Relaxed structures: R-3m Ca2AsI(0001) on R-3m Bi2Te3(0001)

2 cells of Ca2AsI(0001) on 2 of Bi2Te3(0001), with [11-20] along [1-210]; the film is strained by +0.5% and +0.5% in the plane and −0.3% along its normal. The learned potential PET-MAD placed the film on the substrate, for up to three pairs of terminations. DFT then relaxed up to 6 Å on each side of the interface, with the rest of the substrate held and the rest of the film rigid, and the same atoms of each slab alone.

The interface (6 As, 12 Bi, 12 Ca, 6 I and 18 Te atoms), relaxed in r2SCAN+rVV10:
54
Lattice="4.3932 0 0 0 7.6092 0 0 0 67.2" pbc="T T F"
Te 0.007 0.005 6.916
Te 2.204 3.81 6.916
Bi 2.203 1.273 8.623
Bi 0.007 5.078 8.623
Te 0.003 2.54 10.688
Te 2.2 6.345 10.688
Bi 0 0 12.724
Bi 2.197 3.805 12.724
Te 2.197 1.268 14.443
Te 0 5.073 14.443
Te 0 2.536 17.455
Te 2.197 6.341 17.455
Bi 0 0 19.174
Bi 2.197 3.805 19.174
Te 2.197 1.268 21.213
Te 0 5.073 21.213
Bi 0 2.536 23.251
Bi 2.197 6.341 23.251
Te 0 0 24.97
Te 2.197 3.805 24.97
Te 2.197 1.268 27.982
Te 0 5.073 27.982
Bi 0 2.536 29.701
Bi 2.197 6.341 29.701
Te 2.195 3.782 31.724
Te 4.392 0.017 31.759
Bi 2.194 1.262 33.812
Bi 4.39 5.061 33.76
Te 4.39 2.563 35.511
Te 2.193 6.293 35.463
I 4.381 7.514 38.527
Ca 2.183 6.261 40.511
Ca 4.379 2.179 40.685
As 4.379 4.831 41.9
As 2.182 1.044 42.141
Ca 2.182 3.625 43.414
Ca 4.379 7.323 43.484
I 4.379 2.3 45.694
I 2.183 6.105 45.694
Ca 2.184 1.033 47.949
Ca 4.381 4.838 47.949
As 2.184 3.57 49.385
As 4.381 7.375 49.385
Ca 4.381 2.303 50.819
Ca 2.185 6.107 50.819
I 2.183 1.032 53.072
I 4.379 4.836 53.072
Ca 4.38 7.439 55.278
Ca 2.183 3.507 55.361
As 2.184 6.106 56.617
As 4.38 2.308 56.88
Ca 4.382 4.981 58.099
Ca 2.183 0.865 58.291
I 4.376 7.24 60.296

The strained slab of R-3m Ca2AsI(0001) alone (6 As, 12 Ca and 6 I atoms), relaxed in r2SCAN+rVV10:
24
Lattice="4.3932 0 0 0 7.6092 0 0 0 35.84" pbc="T T F"
I 4.378 7.53 7.009
Ca 2.181 6.278 9.021
Ca 4.378 2.157 9.222
As 4.378 4.83 10.416
As 2.181 1.036 10.685
Ca 2.181 3.63 11.936
Ca 4.378 7.31 12.018
I 4.38 2.301 14.231
I 2.183 6.106 14.231
Ca 2.185 1.034 16.485
Ca 4.381 4.839 16.485
As 2.185 3.571 17.922
As 4.382 7.376 17.922
Ca 4.382 2.304 19.356
Ca 2.185 6.108 19.356
I 2.183 1.033 21.609
I 4.38 4.837 21.609
Ca 4.381 7.44 23.815
Ca 2.184 3.508 23.898
As 2.185 6.107 25.154
As 4.381 2.309 25.417
Ca 4.383 4.982 26.636
Ca 2.184 0.866 26.828
I 4.376 7.241 28.833
